Relaxed surfaces of FeCo4Ni7 (P-1)

Miller indices refer to the conventional cell with roughly a = 4.3 Å, b = 5.0 Å, c = 6.5 Å, alpha = 79.0°, beta = 72.0°, gamma = 90.0°. A slab's termination, or an adsorbate's site, needn't be the most stable one. Unless it was free, the lattice is the bulk crystal's, which may come from another functional.

A (001) slab (8 Co, 2 Fe and 14 Ni atoms, net moment 30.9 μB), relaxed in r2SCAN with the first 8 atoms held:
24
Lattice="4.2347 0 0 -0.0069 5.0075 0 0 0 24.2404" pbc="T T F"
Co 3.162 1.231 11.095
Ni 1.05 2.49 11.111
Ni 3.172 3.749 11.116
Co 1.045 4.993 11.11
Ni 1.709 1.225 13.142
Fe 3.815 2.493 13.133
Ni 1.687 3.761 13.124
Ni 3.812 4.997 13.133
Fe 1.909 1.24 7.078
Ni 4.022 2.532 7.115
Ni 1.89 3.737 7.113
Ni 4.028 4.966 7.13
Ni 2.559 0.002 9.1
Ni 0.448 1.252 9.087
Co 2.566 2.506 9.108
Co 0.451 3.757 9.105
Ni 0.221 1.24 15.161
Ni 2.339 2.495 15.152
Co 0.222 3.752 15.191
Co 2.334 4.991 15.165
Co 2.97 1.225 17.099
Co 0.857 2.504 17.118
Ni 2.964 3.745 17.139
Ni 0.86 4.99 17.149

A (001) slab with H2O added as an adsorbate (16 Co, 4 Fe, 2 H, 28 Ni and 1 O atoms, net moment 62.1 μB), relaxed in r2SCAN with the first 32 atoms held:
51
Lattice="4.2278 5.0075 0 -4.2416 5.0075 0 0 0 24.2404" pbc="T T F"
Ni -3.375 4.99 5.841
Ni 0.86 4.99 5.841
Co 0.857 2.504 5.872
Ni -1.271 3.745 5.852
Ni 2.964 3.745 5.852
Co -1.271 6.232 5.892
Co 2.964 6.232 5.892
Co 0.85 7.512 5.872
Ni 0.221 1.24 7.829
Ni -1.895 2.495 7.839
Co 0.222 3.752 7.799
Co -1.901 4.991 7.826
Co 2.334 4.991 7.826
Ni 0.214 6.248 7.829
Ni -1.902 7.502 7.839
Co 0.216 8.76 7.799
Ni -2.533 6.233 9.848
Ni 1.702 6.233 9.848
Fe -0.419 2.493 9.857
Ni -2.548 3.761 9.866
Ni 1.687 3.761 9.866
Ni -0.423 4.997 9.857
Ni 3.812 4.997 9.857
Fe -0.426 7.501 9.857
Ni 1.05 2.49 11.879
Ni -1.062 3.749 11.874
Co -3.19 4.993 11.88
Co 1.045 4.993 11.88
Co -1.08 6.238 11.895
Co 3.155 6.238 11.895
Ni 1.043 7.498 11.879
Ni -1.069 8.756 11.874
Ni 0.46 1.251 13.913
Co -1.666 2.504 13.871
Co 0.451 3.758 13.874
Ni -1.687 5.021 13.906
Ni 2.553 5.011 13.88
Ni 0.438 6.259 13.902
Co -1.679 7.507 13.889
Co 0.448 8.765 13.872
Ni 4.015 4.954 15.841
Ni -0.226 2.537 15.855
Ni -2.352 3.719 15.867
Ni 1.884 3.746 15.862
Ni -0.204 4.961 15.854
Fe 1.904 6.243 15.91
Ni -0.217 7.538 15.863
Fe -2.337 6.24 16.034
O -2.489 6.261 18.221
H 1.27 2.077 18.384
H -3.13 5.552 18.382

A (001) slab with H2O added as an adsorbate (16 Co, 4 Fe, 2 H, 28 Ni and 1 O atoms, net moment 62 μB), relaxed in r2SCAN with the first 32 atoms held:
51
Lattice="4.2278 5.0075 0 -4.2416 5.0075 0 0 0 24.2404" pbc="T T F"
Fe -2.332 6.248 5.828
Fe 1.902 6.248 5.828
Ni -0.213 2.532 5.865
Ni -2.345 3.737 5.863
Ni 1.89 3.737 5.863
Ni -0.207 4.966 5.88
Ni 4.028 4.966 5.88
Ni -0.22 7.539 5.865
Ni 0.448 1.252 7.837
Ni 0.441 6.26 7.837
Co -1.669 2.506 7.858
Co 0.451 3.757 7.855
Ni -1.683 5.01 7.85
Ni 2.552 5.01 7.85
Co -1.676 7.513 7.858
Co 0.444 8.764 7.855
Co -1.08 6.238 9.845
Co 3.155 6.238 9.845
Ni 1.05 2.49 9.861
Ni -1.062 3.749 9.866
Co -3.19 4.993 9.86
Co 1.045 4.993 9.86
Ni 1.043 7.498 9.861
Ni -1.069 8.756 9.866
Fe -0.419 2.493 11.883
Ni -2.548 3.761 11.874
Ni 1.687 3.761 11.874
Ni -0.423 4.997 11.883
Ni 3.812 4.997 11.883
Ni -2.533 6.233 11.892
Ni 1.702 6.233 11.892
Fe -0.426 7.501 11.883
Ni 0.221 1.24 13.899
Ni -1.906 2.494 13.912
Co 0.224 3.748 13.931
Co -1.897 4.991 13.904
Co 2.334 4.993 13.903
Ni 0.221 6.262 13.929
Ni -1.901 7.502 13.891
Co 0.227 8.744 13.966
Co -1.28 6.229 15.829
Co 2.978 6.226 15.838
Co 0.857 2.503 15.872
Ni -1.256 3.757 15.872
Ni 2.951 3.75 15.864
Ni -3.369 5.011 15.881
Ni 0.864 4.976 15.892
Co 0.866 7.5 15.976
O 0.737 7.679 18.166
H -0.155 8.028 18.308
H 1.327 8.43 18.326

A (001) slab with H2O added as an adsorbate (16 Co, 4 Fe, 2 H, 28 Ni and 1 O atoms, net moment 62.1 μB), relaxed in r2SCAN with the first 32 atoms held:
51
Lattice="4.2278 5.0075 0 -4.2416 5.0075 0 0 0 24.2404" pbc="T T F"
Ni -3.375 4.99 5.841
Ni 0.86 4.99 5.841
Co 0.857 2.504 5.872
Ni -1.271 3.745 5.852
Ni 2.964 3.745 5.852
Co -1.271 6.232 5.892
Co 2.964 6.232 5.892
Co 0.85 7.512 5.872
Ni 0.221 1.24 7.829
Ni -1.895 2.495 7.839
Co 0.222 3.752 7.799
Co -1.901 4.991 7.826
Co 2.334 4.991 7.826
Ni 0.214 6.248 7.829
Ni -1.902 7.502 7.839
Co 0.216 8.76 7.799
Ni -2.533 6.233 9.848
Ni 1.702 6.233 9.848
Fe -0.419 2.493 9.857
Ni -2.548 3.761 9.866
Ni 1.687 3.761 9.866
Ni -0.423 4.997 9.857
Ni 3.812 4.997 9.857
Fe -0.426 7.501 9.857
Ni 1.05 2.49 11.879
Ni -1.062 3.749 11.874
Co -3.19 4.993 11.88
Co 1.045 4.993 11.88
Co -1.08 6.238 11.895
Co 3.155 6.238 11.895
Ni 1.043 7.498 11.879
Ni -1.069 8.756 11.874
Ni 0.454 1.247 13.891
Co -1.667 2.505 13.869
Co 0.451 3.763 13.898
Ni -1.668 5.005 13.912
Ni 2.554 5.01 13.883
Ni 0.441 6.244 13.926
Co -1.671 7.512 13.868
Co 0.448 8.761 13.876
Ni -0.209 2.512 15.852
Ni -2.356 3.729 15.856
Ni 1.91 3.729 15.857
Ni 4.032 4.969 15.86
Fe -2.346 6.262 15.893
Fe 1.927 6.258 15.892
Ni -0.22 7.556 15.872
Ni -0.214 4.986 15.991
O -0.193 4.814 18.14
H 0.506 4.149 18.239
H -1.016 4.332 18.31
